Relaxed crystal structures

HoMo2SbO9 (C2/c), relaxed in r2SCAN:
{"group": "C2/c", "cell": {"a": 12.872, "b": 14.051, "c": 10.675, "beta": 123.93}, "sites": [["Ho", "4e", 0, 0.1261, 0.25], ["Ho", "4e", 0, 0.6708, 0.25], ["Mo", "8f", 0.1531, 0.1067, 0.0265], ["Mo", "8f", 0.2461, 0.1883, 0.6953], ["Sb", "8f", 0.1352, 0.4816, 0.5341], ["O", "8f", 0.0183, 0.4413, 0.6015], ["O", "8f", 0.081, 0.014, 0.8985], ["O", "8f", 0.0827, 0.2146, 0.9329], ["O", "8f", 0.1166, 0.2627, 0.2713], ["O", "8f", 0.133, 0.0883, 0.1755], ["O", "8f", 0.14, 0.1655, 0.5031], ["O", "8f", 0.1783, 0.2697, 0.7543], ["O", "8f", 0.187, 0.4086, 0.9224], ["O", "8f", 0.2145, 0.4235, 0.2021]]}

LaMo2SbO9 (C2/c), relaxed in r2SCAN:
{"group": "C2/c", "cell": {"a": 13.218, "b": 14.635, "c": 11.023, "beta": 123.45}, "sites": [["La", "4e", 0, 0.1233, 0.25], ["La", "4e", 0, 0.676, 0.25], ["Mo", "8f", 0.1552, 0.1054, 0.0284], ["Mo", "8f", 0.2488, 0.186, 0.6982], ["Sb", "8f", 0.1337, 0.4873, 0.5379], ["O", "8f", 0.0179, 0.4438, 0.5984], ["O", "8f", 0.0779, 0.019, 0.9021], ["O", "8f", 0.0873, 0.2103, 0.9452], ["O", "8f", 0.1255, 0.2622, 0.2845], ["O", "8f", 0.1446, 0.0863, 0.1793], ["O", "8f", 0.143, 0.159, 0.5164], ["O", "8f", 0.1826, 0.2632, 0.7567], ["O", "8f", 0.1916, 0.408, 0.929], ["O", "8f", 0.2018, 0.4191, 0.1948]]}

LaW2SbO9 (C2/c), relaxed in r2SCAN:
{"group": "C2/c", "cell": {"a": 13.273, "b": 14.606, "c": 11.057, "beta": 123.72}, "sites": [["La", "4e", 0, 0.1224, 0.25], ["La", "4e", 0, 0.676, 0.25], ["W", "8f", 0.1567, 0.1061, 0.031], ["W", "8f", 0.2488, 0.1867, 0.6997], ["Sb", "8f", 0.1328, 0.4861, 0.5372], ["O", "8f", 0.0184, 0.4447, 0.5995], ["O", "8f", 0.0765, 0.0199, 0.9027], ["O", "8f", 0.0878, 0.212, 0.9464], ["O", "8f", 0.1258, 0.2617, 0.2861], ["O", "8f", 0.1459, 0.0854, 0.1821], ["O", "8f", 0.1405, 0.1592, 0.5171], ["O", "8f", 0.1846, 0.2662, 0.7595], ["O", "8f", 0.191, 0.4094, 0.9284], ["O", "8f", 0.2011, 0.4182, 0.1921]]}

LaBiW2O9 (P21/c), relaxed in r2SCAN:
{"group": "P2_1/n", "cell": {"a": 5.471, "b": 5.498, "c": 23.681, "beta": 89.51}, "sites": [["La", "4e", 0.2476, 0.7956, 0.1892], ["Bi", "4e", 0.7642, 0.2915, 0.2019], ["W", "4e", 0.2426, 0.3204, 0.0772], ["W", "4e", 0.7549, 0.8206, 0.0764], ["O", "4e", 0.318, 0.2698, -0.0001], ["O", "4e", 0.0189, 0.9998, 0.0634], ["O", "4e", 0.9732, 0.4976, 0.0688], ["O", "4e", 0.5275, 0.0528, 0.0851], ["O", "4e", 0.4523, 0.5641, 0.0927], ["O", "4e", 0.1936, 0.2329, 0.1516], ["O", "4e", 0.8075, 0.7649, 0.1517], ["O", "4e", -0.008, 0.0385, 0.253], ["O", "4e", -0.0029, 0.5358, 0.2509]]}

LaBiW2O9 (P21/c), no spin, relaxed in r2SCAN:
{"group": "P2_1/n", "cell": {"a": 5.472, "b": 5.479, "c": 23.696, "beta": 89.83}, "sites": [["La", "4e", 0.2455, 0.8291, 0.1893], ["Bi", "4e", 0.7641, 0.3266, 0.2016], ["W", "4e", 0.2493, 0.3402, 0.0765], ["W", "4e", 0.7415, 0.8413, 0.0765], ["O", "4e", 0.3082, 0.2465, 0.0004], ["O", "4e", 0.9447, 0.0875, 0.0651], ["O", "4e", 0.0417, 0.5847, 0.066], ["O", "4e", 0.4571, 1.0011, 0.09], ["O", "4e", 0.5222, 0.5136, 0.088], ["O", "4e", 0.1852, 0.2797, 0.1515], ["O", "4e", 0.8157, 0.783, 0.1506], ["O", "4e", -0.0064, 0.0705, 0.2526], ["O", "4e", -0.0042, 0.5673, 0.2513]]}

LaBiW2O9 (C2/c), relaxed in r2SCAN:
{"group": "C2/c", "cell": {"a": 13.433, "b": 14.704, "c": 10.947, "beta": 124.53}, "sites": [["La", "4e", 0, 0.1286, 0.25], ["La", "4e", 0, 0.6775, 0.25], ["W", "8f", 0.1558, 0.1013, 0.0352], ["W", "8f", 0.2555, 0.1867, 0.7026], ["Bi", "8f", 0.1371, 0.4762, 0.5389], ["O", "8f", 0.016, 0.4404, 0.6008], ["O", "8f", 0.0759, 0.0108, 0.9135], ["O", "8f", 0.0844, 0.2041, 0.9419], ["O", "8f", 0.1034, 0.2693, 0.2425], ["O", "8f", 0.1527, 0.0885, 0.1959], ["O", "8f", 0.1672, 0.1694, 0.5086], ["O", "8f", 0.1815, 0.2648, 0.7493], ["O", "8f", 0.1945, 0.4095, 0.9247], ["O", "8f", 0.2193, 0.4224, 0.208]]}

LaW2AsO9 (C2/c), relaxed in r2SCAN:
{"group": "C2/c", "cell": {"a": 13.108, "b": 14.71, "c": 11.025, "beta": 123.79}, "sites": [["La", "4e", 0, 0.1174, 0.25], ["La", "4e", 0, 0.6796, 0.25], ["W", "8f", 0.1575, 0.1072, 0.0315], ["W", "8f", 0.2538, 0.1835, 0.7016], ["As", "8f", 0.123, 0.4964, 0.5418], ["O", "8f", 0.0175, 0.4451, 0.591], ["O", "8f", 0.0753, 0.0224, 0.9012], ["O", "8f", 0.0869, 0.2131, 0.9493], ["O", "8f", 0.1263, 0.2588, 0.2906], ["O", "8f", 0.1491, 0.0852, 0.1843], ["O", "8f", 0.1451, 0.152, 0.5207], ["O", "8f", 0.1835, 0.259, 0.7583], ["O", "8f", 0.1882, 0.4048, 0.9259], ["O", "8f", 0.1839, 0.4197, 0.1835]]}

YBiW2O9 (C2/c), relaxed in r2SCAN:
{"group": "C2/c", "cell": {"a": 13.079, "b": 14.167, "c": 10.691, "beta": 124.55}, "sites": [["Y", "4e", 0, 0.1297, 0.25], ["Y", "4e", 0, 0.6717, 0.25], ["W", "8f", 0.153, 0.1049, 0.0306], ["W", "8f", 0.2509, 0.1873, 0.6973], ["Bi", "8f", 0.1386, 0.4707, 0.5363], ["O", "8f", 0.0158, 0.4399, 0.6038], ["O", "8f", 0.0767, 0.0105, 0.905], ["O", "8f", 0.0836, 0.2119, 0.9322], ["O", "8f", 0.1023, 0.2707, 0.2454], ["O", "8f", 0.1387, 0.0916, 0.1869], ["O", "8f", 0.1585, 0.1697, 0.4981], ["O", "8f", 0.1773, 0.2706, 0.7453], ["O", "8f", 0.1907, 0.4093, 0.9196], ["O", "8f", 0.2277, 0.4252, 0.2121]]}
